Relaxed point defects in Cu2HgSiSe3S (Cm)

Each is one defect in a periodic cell, named by the atoms that it adds and removes. Nearby atoms may have rearranged, and its site needn't be the most stable one. Unless it was free, the lattice is the bulk crystal's, which may come from another functional.

One Si vacancy (Cu16Hg8S8Se24Si7, net moment 1.7 μB), relaxed in r2SCAN:
63
Lattice="-8.0257 -8.0505 0.016 -8.0257 8.0505 0.016 7.9139 0 -10.7373" pbc="T T T"
Cu -0.132 -6.145 -10.716
Cu 3.925 -2.133 -10.693
Cu -0.049 -1.892 -10.705
Cu -0.049 1.892 -10.705
Cu 3.925 2.133 -10.693
Cu -0.132 6.145 -10.716
Cu -4.178 -2.045 -10.613
Cu -4.178 2.045 -10.613
Se -3.71 0 -9.563
S -0.362 0 -9.638
Se 0.156 -4.035 -9.543
S -8.339 0 -9.464
Se 4.164 0 -9.545
Se 0.156 4.035 -9.543
S -4.308 -4.016 -9.441
S -4.308 4.016 -9.441
Hg -5.929 0 -8.309
Hg 1.692 0 -8.307
Si 2.001 -4.026 -8.152
Si 6.006 0 -8.178
Si 2.001 4.026 -8.152
Hg -2.027 -3.836 -7.878
Hg -2.027 3.836 -7.878
Se -2.06 -6.263 -6.709
Se -6.081 -2.216 -6.705
Se 1.942 -2.217 -6.723
Se -2.083 -1.597 -6.667
Se -2.083 1.597 -6.667
Se -6.081 2.216 -6.705
Se 1.942 2.217 -6.723
Se -2.06 6.263 -6.709
Cu -4.085 -6.177 -5.378
Cu -0.16 -2.157 -5.449
Cu -8.088 -2.112 -5.354
Cu -4.029 -1.925 -5.404
Cu -4.029 1.925 -5.404
Cu -8.088 2.112 -5.354
Cu -0.16 2.157 -5.449
Cu -4.085 6.177 -5.378
Se -3.784 -4.032 -4.233
Se -7.819 0 -4.172
Se 0.269 0 -4.227
Se -3.784 4.032 -4.233
S -8.283 -4.026 -4.127
S -12.272 0 -4.08
S -4.305 0 -4.117
S -8.283 4.026 -4.127
Hg -6.031 -4.045 -2.767
Si -1.959 -4.016 -2.803
Si -13.983 0 -2.762
Si -5.983 0 -2.774
Hg -2.006 0 -2.82
Hg -6.031 4.045 -2.767
Si -1.959 4.016 -2.803
Hg -10.032 0 -2.627
Se -6.013 -6.265 -1.304
Se -10.037 -2.286 -1.296
Se -2.004 -2.227 -1.345
Se -5.979 -1.807 -1.327
Se -5.979 1.807 -1.327
Se -2.004 2.227 -1.345
Se -10.037 2.286 -1.296
Se -6.013 6.265 -1.304

As in place of one Se atom (AsCu12Hg6S6Se17Si6, charge -1), relaxed in r2SCAN:
48
Lattice="3.9569 -8.0505 -5.3687 4.0688 -8.0505 5.3527 -8.0257 -8.0505 0.016" pbc="T T T"
S -0.271 -12.097 -4.152
S 3.767 -8.077 -4.096
Hg -1.762 -16.013 -2.91
Si -1.95 -12.091 -2.777
Si 2.059 -8.047 -2.8
Hg 1.945 -12.069 -2.738
Se 2.003 -6.263 -1.358
Se -2.013 -18.325 -1.343
Se 2.033 -17.849 -1.295
Se 2.011 -14.332 -1.331
Se -2.02 -13.84 -1.282
Se 6.058 -13.842 -1.294
Se -2.004 -10.308 -1.348
Se -5.99 -9.828 -1.31
Se 2.019 -9.82 -1.315
Se -1.985 -5.767 -1.325
Cu 0.038 -22.289 0.028
Cu 4.019 -18.222 -0.002
Cu -0.024 -18.03 -0.006
Cu -0.015 -14.223 -0.001
Cu -4.057 -14.013 0.018
Cu 4 -13.994 -0.012
Cu 4.013 -10.181 -0.009
Cu -0.022 -9.971 0.003
Cu -0.007 -6.165 0.002
Cu -4.021 -5.95 0.019
Cu 0.005 -1.9 0.009
Cu -4.006 -10.19 0.058
As -3.681 -8.067 1.002
Se 0.295 -20.155 1.174
Se -3.749 -16.127 1.186
S -0.229 -16.132 1.225
Se 4.291 -16.108 1.171
S -4.263 -12.116 1.234
Se 0.278 -12.094 1.177
S 3.788 -12.09 1.198
S -0.206 -8.072 1.228
Se 0.275 -4.04 1.179
Si -1.97 -8.04 2.53
Hg -1.995 -20.086 2.589
Si -1.92 -16.096 2.572
Hg 2.003 -16.067 2.629
Si -5.937 -12.057 2.614
Si 2.11 -12.051 2.557
Hg -2.028 -11.988 2.611
Hg 1.987 -7.998 2.612
Se -1.943 -14.3 3.987
Se 2.083 -10.284 4.019

As in place of one Se atom (AsCu12Hg6S6Se17Si6, charge +1), relaxed in r2SCAN:
48
Lattice="3.9569 -8.0505 -5.3687 4.0688 -8.0505 5.3527 -8.0257 -8.0505 0.016" pbc="T T T"
S 3.821 -8.307 -4.36
S -0.376 -12.125 -4.152
Se -4.046 -12.621 -3.684
Si 2.2 -7.941 -3.002
Hg -2.085 -16.121 -2.84
Si -1.957 -12.272 -2.681
Hg 1.873 -11.884 -2.73
Hg -1.935 -8.124 -2.719
Hg 1.086 -4.071 -2.137
As 2.818 -5.894 -1.875
Se 2.086 -14.231 -1.403
Se -1.988 -10.398 -1.355
Se 2.045 -9.599 -1.363
Se -2.036 -5.825 -1.389
Se -2.051 -18.373 -1.344
Se 2.03 -17.806 -1.269
Se 6.094 -13.852 -1.295
Se -5.852 -9.77 -1.336
Se -1.746 -14.013 -1.219
Cu -0.118 -17.585 -0.327
Cu 0.063 -2.149 -0.297
Cu 0.007 -9.927 -0.094
Cu 0.088 -22.401 -0.019
Cu -3.82 -14.005 0.037
Cu 4.043 -13.94 -0.021
Cu 3.967 -10.132 -0.02
Cu -4.03 -5.956 0.004
Cu 4.011 -18.229 0.069
Cu 0.216 -14.239 0.1
Cu -3.928 -10.206 0.052
Cu -0.428 -6.06 0.331
Se 4.34 -16.058 1.116
Se 0.181 -12.056 1.111
S 3.646 -12.043 1.142
Se -3.728 -16.107 1.193
S -4.2 -12.104 1.231
Se -3.708 -8.066 1.163
S -0.213 -8.086 1.207
Se 0.286 -4.035 1.225
S -0.147 -16.103 1.302
Si 1.973 -12.066 2.494
Si -1.893 -16.054 2.58
Si -5.871 -12.106 2.593
Si -1.904 -8.002 2.571
Hg 2.013 -7.997 2.62
Hg -2.008 -11.962 2.652
Se -1.926 -14.251 3.996
Se 1.995 -10.323 3.982

As in place of one Se atom (AsCu12Hg6S6Se17Si6, atomic moments summing to 0.8 μB), loosely relaxed in r2SCAN:
48
Lattice="3.9569 -8.0505 -5.3687 4.0688 -8.0505 5.3527 -8.0257 -8.0505 0.016" pbc="T T T"
S -0.26 -12.124 -4.111
S 3.772 -8.066 -4.095
Hg -1.767 -16.028 -2.896
Si -1.966 -12.101 -2.771
Si 2.067 -8.047 -2.798
Hg 1.992 -12.047 -2.715
Se -1.999 -10.302 -1.35
Se 1.999 -6.259 -1.353
Se -2.015 -18.308 -1.337
Se 2.028 -17.851 -1.294
Se 2 -14.33 -1.345
Se -2.017 -13.863 -1.292
Se 6.034 -13.837 -1.31
Se -6.026 -9.817 -1.309
Se 2.016 -9.811 -1.303
Se -1.986 -5.781 -1.315
Cu -0.005 -22.283 0.014
Cu 4.024 -18.26 0.014
Cu -0.023 -18.03 -0.001
Cu -0.013 -14.22 0
Cu -4.046 -13.99 0.018
Cu 3.989 -14 -0.011
Cu -4.026 -10.196 0.003
Cu 4.016 -10.183 -0.007
Cu -0.023 -9.97 0.004
Cu -0.002 -6.165 0.006
Cu -4.048 -5.938 -0.036
Cu -0.019 -1.899 0.03
As -3.693 -8.066 1.007
Se 0.297 -20.154 1.162
Se -3.747 -16.115 1.185
S -0.22 -16.129 1.229
Se 4.295 -16.127 1.167
S -4.246 -12.093 1.247
Se 0.279 -12.097 1.17
S 3.792 -12.097 1.209
S -0.193 -8.074 1.224
Se 0.284 -4.04 1.172
Si -1.936 -8.048 2.537
Hg -1.975 -20.095 2.593
Si -1.915 -16.092 2.565
Hg 2.018 -16.064 2.611
Si 2.105 -12.053 2.559
Si -5.938 -12.043 2.613
Hg -1.988 -11.988 2.615
Hg 1.997 -8 2.616
Se -1.977 -14.301 3.989
Se 2.076 -10.285 4.018

Ni in place of one Cu atom (Cu11Hg6NiS6Se18Si6, charge +1, atomic moments summing to 1.8 μB), loosely relaxed in r2SCAN:
48
Lattice="3.9569 -8.0505 -5.3687 4.0688 -8.0505 5.3527 -8.0257 -8.0505 0.016" pbc="T T T"
S -0.267 -12.103 -4.161
S 3.769 -8.109 -4.106
Si -1.943 -12.102 -2.805
Hg 1.961 -12.038 -2.77
Si 2.026 -8.05 -2.777
Hg -1.962 -16.071 -2.709
Se 2.038 -14.308 -1.358
Se 6.065 -13.827 -1.355
Se -2.01 -10.308 -1.386
Se -2.007 -18.334 -1.335
Se 2.029 -17.849 -1.302
Se -1.975 -13.847 -1.298
Se -5.971 -9.849 -1.311
Se 2.019 -9.829 -1.315
Se 2.017 -6.266 -1.345
Se -2.007 -5.791 -1.305
Cu 4.033 -18.239 -0.012
Cu -0.024 -17.984 -0.002
Cu 0.032 -14.214 0
Cu -4.019 -13.984 0.002
Cu 4.031 -14.007 -0.021
Cu -3.98 -10.182 0.012
Cu 4.008 -10.19 -0.018
Cu -0.035 -9.978 -0.014
Cu -0.006 -6.162 -0.014
Cu -4.065 -5.942 -0.02
Cu 0.02 -1.917 -0.023
Ni -0.051 -22.297 0.057
Se 0.278 -20.146 1.121
Se 4.305 -16.123 1.15
Se -3.745 -16.118 1.153
S -0.238 -16.101 1.248
S -4.208 -12.09 1.217
Se 0.269 -12.093 1.167
S 3.779 -12.101 1.2
Se -3.707 -8.066 1.156
S -0.215 -8.075 1.207
Se 0.294 -4.046 1.168
Si -1.95 -16.124 2.571
Hg 2.031 -16.056 2.61
Si 2.096 -12.074 2.56
Hg 5.995 -12.059 2.59
Si -5.899 -12.027 2.553
Hg -1.982 -12.005 2.609
Hg 2.01 -8.056 2.566
Si -1.898 -8.041 2.57
Se -2.004 -14.312 4.033
Se 2.083 -10.299 4.016

Ni in place of one Cu atom (Cu11Hg6NiS6Se18Si6, charge +3, atomic moments summing to 1.8 μB), loosely relaxed in r2SCAN:
48
Lattice="3.9569 -8.0505 -5.3687 4.0688 -8.0505 5.3527 -8.0257 -8.0505 0.016" pbc="T T T"
S 3.746 -8.121 -4.158
S -0.26 -12.106 -4.145
Si -1.953 -12.092 -2.808
Hg 1.986 -12.032 -2.767
Si 2.016 -8.044 -2.818
Hg -1.982 -16.076 -2.73
Se 2.031 -14.305 -1.363
Se -1.999 -10.313 -1.362
Se 2.008 -6.274 -1.353
Se -2.008 -18.327 -1.342
Se 2.018 -17.845 -1.299
Se -1.987 -13.853 -1.311
Se 6.091 -13.854 -1.315
Se -5.983 -9.848 -1.31
Se 2.025 -9.813 -1.334
Se -2.004 -5.8 -1.305
Cu 4.023 -18.246 -0.011
Cu -0.024 -17.952 -0.009
Cu 0.03 -14.21 -0.014
Cu -4.021 -13.979 -0.005
Cu 4.026 -14 -0.033
Cu -3.985 -10.207 0.009
Cu 4.008 -10.191 -0.021
Cu -0.005 -9.964 -0.016
Cu 0.005 -6.18 -0.003
Cu -4.058 -5.938 -0.026
Cu 0.014 -1.95 -0.027
Ni 0.014 -22.247 0.094
Se 0.266 -20.086 1.128
Se -3.757 -16.117 1.146
Se 4.265 -16.119 1.133
Se 0.262 -12.092 1.145
Se -3.72 -8.074 1.137
S -4.201 -12.103 1.242
S 3.785 -12.102 1.202
S -0.194 -8.083 1.232
Se 0.297 -4.075 1.172
S -0.233 -16.085 1.259
Si -1.951 -16.118 2.57
Hg 2.025 -16.074 2.634
Si -5.896 -12.055 2.577
Si 2.093 -12.085 2.553
Hg 5.979 -12.061 2.615
Hg -1.959 -11.988 2.608
Hg 2.037 -8.062 2.604
Si -1.906 -8.04 2.559
Se -2.011 -14.294 4.025
Se 2.068 -10.316 4.017

Ni in place of one Cu atom (Cu11Hg6NiS6Se18Si6, atomic moments summing to 1 μB), relaxed in r2SCAN:
48
Lattice="3.9569 -8.0505 -5.3687 4.0688 -8.0505 5.3527 -8.0257 -8.0505 0.016" pbc="T T T"
S -0.283 -12.104 -4.159
S 3.757 -8.043 -4.121
Si -1.967 -12.1 -2.803
Hg 1.946 -12.032 -2.769
Si 2.039 -8.045 -2.789
Hg -2.018 -16.067 -2.745
Se -2.008 -18.338 -1.351
Se 2.025 -14.316 -1.365
Se -2.017 -10.303 -1.381
Se 2.027 -17.869 -1.311
Se -1.973 -13.849 -1.298
Se 6.059 -13.815 -1.292
Se -5.997 -9.822 -1.297
Se 2.021 -9.819 -1.308
Se 2.014 -6.268 -1.346
Se -1.985 -5.785 -1.312
Ni 0.01 -22.324 -0.01
Cu 4.03 -18.238 -0.013
Cu -0.026 -18.048 -0.008
Cu 0.029 -14.232 0.004
Cu -4.021 -13.987 0.004
Cu 4.006 -13.992 -0.02
Cu -3.999 -10.195 0.005
Cu 4.016 -10.189 -0.008
Cu -0.034 -9.97 -0.012
Cu 0.003 -6.158 0
Cu -4.033 -5.944 -0.008
Cu -0.014 -1.883 0.004
Se 0.269 -20.212 1.132
Se 4.301 -16.115 1.148
Se -3.73 -16.119 1.167
S -0.22 -16.146 1.215
S -4.231 -12.096 1.227
Se 0.286 -12.097 1.153
S 3.791 -12.099 1.21
Se -3.713 -8.072 1.162
S -0.21 -8.075 1.217
Se 0.279 -4.031 1.163
Si -1.91 -16.103 2.569
Hg 2.027 -16.049 2.589
Si -5.923 -12.065 2.574
Si 2.101 -12.064 2.557
Hg -1.982 -12.045 2.608
Hg 6.027 -12.035 2.591
Si -1.901 -8.051 2.57
Hg 2.021 -7.981 2.61
Se -1.943 -14.317 4.015
Se 2.077 -10.283 4.003

Ni in place of one Cu atom (Cu11Hg6NiS6Se18Si6, charge +2, atomic moments summing to 2.7 μB), loosely relaxed in r2SCAN:
48
Lattice="3.9569 -8.0505 -5.3687 4.0688 -8.0505 5.3527 -8.0257 -8.0505 0.016" pbc="T T T"
S -0.263 -12.106 -4.151
S 3.747 -8.126 -4.161
Si -1.95 -12.093 -2.807
Hg 1.974 -12.03 -2.767
Si 2.023 -8.048 -2.813
Hg -1.988 -16.071 -2.73
Se 2.033 -14.305 -1.363
Se -1.997 -10.313 -1.368
Se 2.014 -6.276 -1.355
Se -2.004 -18.327 -1.343
Se 2.023 -17.844 -1.302
Se -1.984 -13.851 -1.308
Se 6.092 -13.846 -1.318
Se -5.98 -9.85 -1.308
Se 2.028 -9.813 -1.328
Se -2.002 -5.799 -1.304
Cu 4.023 -18.246 -0.012
Cu -0.02 -17.95 -0.011
Cu 0.03 -14.206 -0.013
Cu -4.022 -13.985 0
Cu 4.028 -14.008 -0.03
Cu -3.984 -10.201 0.008
Cu 4.013 -10.191 -0.019
Cu -0.009 -9.97 -0.014
Cu 0.005 -6.173 -0.007
Cu -4.06 -5.944 -0.021
Cu 0.01 -1.957 -0.03
Ni 0.007 -22.247 0.101
Se 0.27 -20.081 1.13
Se 4.274 -16.122 1.143
Se -3.717 -8.074 1.148
Se -3.752 -16.117 1.154
S -4.205 -12.101 1.233
Se 0.265 -12.091 1.155
S 3.781 -12.104 1.196
S -0.199 -8.08 1.222
Se 0.299 -4.073 1.181
S -0.239 -16.083 1.251
Si -1.947 -16.121 2.573
Hg 2.016 -16.069 2.624
Si 2.094 -12.084 2.554
Hg 5.974 -12.061 2.607
Si -5.895 -12.049 2.575
Hg -1.972 -11.994 2.605
Hg 2.024 -8.056 2.593
Si -1.901 -8.039 2.561
Se -2.009 -14.301 4.03
Se 2.07 -10.313 4.012

Al in place of one Si atom (AlCu24Hg12S12Se36Si11, charge -1), relaxed in r2SCAN:
96
Lattice="-12.0945 0 -5.3367 0.1119 -8.0505 10.7214 0.1119 8.0505 10.7214" pbc="T T T"
Hg -9.962 -0.009 -2.741
Se -10.034 -2.253 -1.308
Se -10.036 2.256 -1.317
Cu -8.04 -1.903 0.035
Cu -8.044 1.898 0.033
Se -3.713 0.004 1.145
Se -11.759 0.004 1.167
S -8.24 0.001 1.255
S -0.195 0.002 1.254
Si -9.934 0.002 2.571
Hg -5.958 -0.009 2.634
Si -1.9 0.004 2.556
Hg -9.996 -4.036 2.657
Hg -9.996 4.022 2.652
Se -9.991 -6.286 4.037
Se -5.966 -2.257 4.043
Se -9.975 -1.766 4.044
Se -1.954 -1.761 4.035
Se -9.973 1.77 4.049
Se -1.956 1.765 4.043
Se -5.967 2.258 4.034
Se -9.991 6.287 4.03
Cu -7.992 -5.915 5.372
Cu -7.979 -2.134 5.386
Cu 0.046 -2.128 5.36
Cu -3.97 -1.895 5.375
Cu -3.974 1.899 5.377
Cu -7.976 2.136 5.382
Cu 0.047 2.133 5.358
Cu -7.994 5.918 5.376
Se -11.684 -4.027 6.514
Se -3.681 -4.017 6.519
Se -7.682 0.003 6.512
Se -11.684 4.035 6.515
Se -3.683 4.025 6.517
S -8.164 -4.026 6.62
S -0.156 -4.022 6.591
S -4.159 0.002 6.605
S -8.165 4.029 6.617
S -0.158 4.029 6.59
Si -9.865 -4.031 7.928
Si -1.856 -4.034 7.914
Si -5.861 0.004 7.921
Si -9.865 4.038 7.928
Si -1.858 4.042 7.914
Hg -9.917 -0.008 8.028
Hg -1.9 -0.006 8.023
Hg -5.905 -4.084 8.09
Hg -5.91 4.069 8.09
Se -1.893 -5.802 9.385
Se -9.914 -2.262 9.409
Se -1.895 -2.266 9.398
Se -5.906 -1.763 9.39
Se -5.905 1.766 9.4
Se -9.913 2.266 9.4
Se -1.895 2.27 9.389
Se -1.893 5.806 9.393
Se -5.907 -6.267 9.479
Se -5.905 6.261 9.474
Cu 0.098 -6.165 10.725
Cu -3.903 -5.902 10.745
Cu -3.915 -2.126 10.732
Cu -7.917 -1.892 10.738
Cu 0.105 -1.897 10.717
Cu -7.92 1.894 10.74
Cu 0.104 1.902 10.719
Cu -3.911 2.131 10.729
Cu -3.905 5.906 10.749
Cu 0.1 6.169 10.722
Se -7.633 -4.008 11.894
Se -11.652 0.004 11.885
Se -3.615 0.004 11.872
S -0.081 0.004 11.941
Se -7.634 4.013 11.895
S -4.096 -4.007 11.985
S -8.113 0.002 11.978
S -4.098 4.012 11.986
Si -5.806 -4.017 13.288
Si -9.829 0.002 13.277
Si -1.781 0.004 13.259
Si -5.806 4.02 13.29
Hg -1.816 -4.044 13.358
Hg -5.852 -0.008 13.401
Hg -1.819 4.032 13.358
Se -1.816 -1.768 14.724
Se -1.813 1.773 14.732
Se -5.853 -2.264 14.778
Se -5.851 2.266 14.773
Cu 0.163 -2.125 16.084
Cu -3.835 -1.92 16.062
Cu -3.834 1.922 16.067
Cu 0.168 2.13 16.082
Se -7.613 0.004 17.175
S -3.986 0.001 17.231
Al -5.737 -0.003 18.633
Hg -1.871 -0.007 18.656
